Relaxed structures: Ru(0001) on ZnGa2O4(001) (spinel structure)

The metal film is strained to fit the substrate, and the learned potential PET-MAD placed it. DFT then relaxed the substrate's upper half and the film's two nearest planes, with the rest of the film rigid.

The substrate's slab alone (32 Ga, 64 O and 16 Zn atoms), relaxed in r2SCAN+rVV10:
112
Lattice="5.8736 5.8736 0 -11.7472 11.7472 0 0 0 26.4773" pbc="T T F"
O 2.925 5.505 5.52
Zn 2.903 7.26 5.5
O -2.948 11.378 5.52
Zn -2.971 13.133 5.5
O -0.064 3.116 5.792
O 0.06 5.662 5.837
O -5.938 8.989 5.792
O 0.049 8.982 5.816
O -5.813 11.536 5.837
O -0.075 11.529 5.812
O -5.825 14.856 5.816
O -5.949 17.402 5.812
O -2.947 3.091 5.965
O 2.936 3.104 6.032
Ga 1.412 4.307 5.982
Ga -1.386 4.456 6.042
O -2.939 5.584 6.001
O -8.821 8.965 5.965
O -2.938 8.977 6.032
Ga -4.461 10.181 5.982
Ga -1.425 10.181 5.978
Ga -7.26 10.33 6.042
Ga 1.374 10.328 6.044
O -8.813 11.458 6.001
Ga -7.298 16.054 5.978
Ga -4.499 16.202 6.044
Zn -0.024 1.449 6.78
Zn -5.898 7.323 6.78
Zn -0.017 7.323 6.826
Zn -5.89 13.197 6.826
O 1.624 4.416 7.949
Ga -2.933 5.865 7.937
Ga -2.932 8.774 7.93
O -4.25 10.29 7.949
Ga -8.807 11.738 7.937
Ga -8.805 14.648 7.93
O -4.261 4.379 7.982
O -1.622 4.367 7.987
O 4.241 4.427 7.955
O -4.289 7.319 7.998
O -7.495 10.241 7.987
O -10.135 10.252 7.982
O -1.633 10.301 7.955
O -10.163 13.192 7.998
O -1.61 7.319 8.068
O 1.628 7.296 8.074
O 4.234 7.297 8.084
Ga 2.927 8.798 8.084
O -7.484 13.192 8.068
O -4.246 13.169 8.074
O -1.64 13.171 8.084
Ga -2.947 14.672 8.084
Ga 2.926 5.813 8.22
Ga -2.947 11.687 8.22
Zn 0 4.405 9.057
Zn -5.874 10.279 9.057
Zn 0 10.279 9.057
Zn -5.874 16.152 9.057
Ga 1.422 1.459 9.935
Ga -4.451 7.333 9.936
O -2.96 6.035 10.043
Ga -1.46 7.332 9.999
O -2.959 8.638 10.029
O 2.921 8.671 10.041
O -8.833 11.908 10.04
Ga -7.333 13.206 10
O -8.832 14.511 10.03
O -2.952 14.544 10.041
O 0.003 0.151 10.133
O 0.015 2.777 10.129
O -5.872 6.025 10.134
O -0.02 6.022 10.134
O 2.921 5.989 10.111
O -5.86 8.651 10.13
O -0.031 8.654 10.131
O -5.893 11.896 10.136
O -2.952 11.863 10.111
O -5.905 14.528 10.133
Ga 1.472 7.346 10.171
Ga 4.375 7.347 10.172
Ga -4.401 13.22 10.173
Ga -1.499 13.22 10.169
Zn -2.949 4.388 11.28
Zn 2.923 4.38 11.325
Zn -8.822 10.263 11.278
Zn -2.95 10.252 11.326
O -1.272 1.47 12.077
Ga -0.09 2.999 12.083
Ga 0.072 5.792 12.078
Ga 5.78 5.803 12.08
O -7.145 7.342 12.084
O 1.227 7.34 12.099
Ga -5.968 8.872 12.086
Ga 0.072 8.881 12.082
Ga -5.802 11.666 12.079
Ga -0.094 11.675 12.082
O -4.646 13.217 12.1
Ga -5.804 14.755 12.083
O -1.236 7.33 12.238
O -7.11 13.202 12.241
O 1.18 1.458 12.304
O 1.258 4.333 12.303
O -1.285 4.465 12.278
O -4.696 7.331 12.305
O -4.616 10.206 12.305
O -1.281 10.207 12.303
O -7.161 10.337 12.279
O 1.265 10.34 12.28
O -7.153 16.082 12.303
O -4.606 16.22 12.283
Zn -2.961 7.281 12.571
Zn -8.836 13.154 12.572

The substrate's slab alone (32 Ga, 64 O and 16 Zn atoms), relaxed in r2SCAN+rVV10:
112
Lattice="5.8736 5.8736 0 -11.7472 11.7472 0 0 0 26.4773" pbc="T T F"
O 2.925 5.505 5.52
Zn 2.903 7.26 5.5
O -2.948 11.378 5.52
Zn -2.971 13.133 5.5
O -0.064 3.116 5.792
O 0.06 5.662 5.837
O -5.938 8.989 5.792
O 0.049 8.982 5.816
O -5.813 11.536 5.837
O -0.075 11.529 5.812
O -5.825 14.856 5.816
O -5.949 17.402 5.812
O -2.947 3.091 5.965
O 2.936 3.104 6.032
Ga 1.412 4.307 5.982
Ga -1.386 4.456 6.042
O -2.939 5.584 6.001
O -8.821 8.965 5.965
O -2.938 8.977 6.032
Ga -4.461 10.181 5.982
Ga -1.425 10.181 5.978
Ga -7.26 10.33 6.042
Ga 1.374 10.328 6.044
O -8.813 11.458 6.001
Ga -7.298 16.054 5.978
Ga -4.499 16.202 6.044
Zn -0.024 1.449 6.78
Zn -5.898 7.323 6.78
Zn -0.017 7.323 6.826
Zn -5.89 13.197 6.826
O 1.624 4.416 7.949
Ga -2.933 5.865 7.937
Ga -2.932 8.774 7.93
O -4.25 10.29 7.949
Ga -8.807 11.738 7.937
Ga -8.805 14.648 7.93
O -4.261 4.379 7.982
O -1.622 4.367 7.987
O 4.241 4.427 7.955
O -4.289 7.319 7.998
O -7.495 10.241 7.987
O -10.135 10.252 7.982
O -1.633 10.301 7.955
O -10.163 13.192 7.998
O -1.61 7.319 8.068
O 1.628 7.296 8.074
O 4.234 7.297 8.084
Ga 2.927 8.798 8.084
O -7.484 13.192 8.068
O -4.246 13.169 8.074
O -1.64 13.171 8.084
Ga -2.947 14.672 8.084
Ga 2.926 5.813 8.22
Ga -2.947 11.687 8.22
Zn 0 4.405 9.057
Zn -5.874 10.279 9.057
Zn 0 10.279 9.057
Zn -5.874 16.152 9.057
Ga 1.408 1.458 9.888
Ga -4.466 7.332 9.888
O -2.983 6.033 10.035
Ga -1.482 7.332 10.025
O -2.982 8.639 10.025
O 2.913 8.669 10.041
O -8.857 11.906 10.035
Ga -7.355 13.205 10.025
O -8.856 14.512 10.025
O -2.96 14.543 10.041
O -0.027 6.018 10.128
O 2.913 5.989 10.11
O -0.038 8.656 10.123
O -5.9 11.892 10.128
O -2.96 11.863 10.11
O -5.912 14.53 10.123
O 0.011 0.156 10.162
O 0.023 2.772 10.156
O -5.862 6.029 10.162
Ga 1.459 7.345 10.172
Ga 4.369 7.347 10.179
O -5.851 8.645 10.156
Ga -4.414 13.219 10.172
Ga -1.505 13.22 10.179
Zn -2.956 4.388 11.283
Zn 2.917 4.381 11.328
Zn -8.829 10.262 11.283
Zn -2.956 10.255 11.328
O -1.302 1.468 12.076
Ga -0.098 2.98 12.132
Ga 0.049 5.779 12.065
Ga 5.775 5.818 12.128
O -7.176 7.341 12.076
O -1.316 7.332 12.142
O 1.178 7.34 12.107
Ga -5.971 8.853 12.132
Ga 0.05 8.893 12.067
Ga -5.824 11.653 12.065
Ga -0.098 11.692 12.128
O -7.19 13.205 12.142
O -4.695 13.213 12.107
Ga -5.823 14.766 12.067
O 1.25 4.33 12.296
O -1.296 4.454 12.293
O -4.623 10.203 12.296
O -1.29 10.215 12.316
O -7.17 10.327 12.293
O 1.257 10.339 12.272
O -7.163 16.088 12.316
O -4.616 16.213 12.272
O 1.097 1.456 12.596
O -4.776 7.33 12.596
Zn -3.021 7.306 12.61
Zn -8.894 13.18 12.61

The strained film alone (84 Ru atoms), relaxed in r2SCAN+rVV10:
84
Lattice="5.8736 5.8736 0 -11.7472 11.7472 0 0 0 26.4773" pbc="T T F"
Ru -1.165 1.46 14.906
Ru 0.793 3.417 14.906
Ru -2.004 3.977 14.906
Ru 2.751 5.375 14.906
Ru -0.046 5.935 14.906
Ru -2.843 6.494 14.906
Ru -5.64 7.053 14.906
Ru 1.912 7.893 14.906
Ru -0.885 8.452 14.906
Ru -3.682 9.011 14.906
Ru -6.479 9.571 14.906
Ru -9.276 10.13 14.906
Ru 1.073 10.41 14.906
Ru -1.724 10.969 14.906
Ru -4.521 11.529 14.906
Ru -7.318 12.088 14.906
Ru -10.115 12.648 14.906
Ru -2.563 13.486 14.906
Ru -5.36 14.046 14.906
Ru -8.157 14.605 14.906
Ru -6.199 16.563 14.906
Ru 0.387 1.898 16.926
Ru -2.41 2.457 16.926
Ru 2.345 3.856 16.926
Ru -0.452 4.415 16.926
Ru -3.249 4.974 16.926
Ru 4.303 5.814 16.926
Ru 1.506 6.373 16.926
Ru -1.291 6.932 16.926
Ru -4.088 7.492 16.926
Ru -6.885 8.051 16.926
Ru 0.667 8.89 16.926
Ru -2.13 9.45 16.926
Ru -4.927 10.009 16.926
Ru -7.724 10.568 16.926
Ru -10.521 11.128 16.926
Ru -0.172 11.408 16.926
Ru -2.969 11.967 16.926
Ru -5.766 12.526 16.926
Ru -8.563 13.086 16.926
Ru -3.808 14.484 16.926
Ru -6.605 15.043 16.926
Ru -1.166 1.46 19.019
Ru 0.792 3.418 19.019
Ru -2.005 3.978 19.019
Ru 2.75 5.376 19.019
Ru -0.047 5.936 19.019
Ru -2.844 6.495 19.019
Ru -5.641 7.054 19.019
Ru 1.911 7.893 19.019
Ru -0.886 8.453 19.019
Ru -3.683 9.012 19.019
Ru -6.48 9.572 19.019
Ru -9.277 10.131 19.019
Ru 1.072 10.411 19.019
Ru -1.725 10.97 19.019
Ru -4.522 11.529 19.019
Ru -7.319 12.089 19.019
Ru -10.116 12.648 19.019
Ru -2.564 13.487 19.019
Ru -5.361 14.047 19.019
Ru -8.158 14.606 19.019
Ru -6.2 16.564 19.019
Ru 0.419 1.927 21.147
Ru -2.378 2.486 21.147
Ru 2.377 3.884 21.147
Ru -0.42 4.444 21.147
Ru -3.217 5.003 21.147
Ru 4.335 5.842 21.147
Ru 1.538 6.402 21.147
Ru -1.259 6.961 21.147
Ru -4.056 7.521 21.147
Ru -6.853 8.08 21.147
Ru 0.699 8.919 21.147
Ru -2.098 9.478 21.147
Ru -4.895 10.038 21.147
Ru -7.692 10.597 21.147
Ru -10.489 11.156 21.147
Ru -0.14 11.436 21.147
Ru -2.937 11.996 21.147
Ru -5.734 12.555 21.147
Ru -8.531 13.114 21.147
Ru -3.776 14.513 21.147
Ru -6.573 15.072 21.147
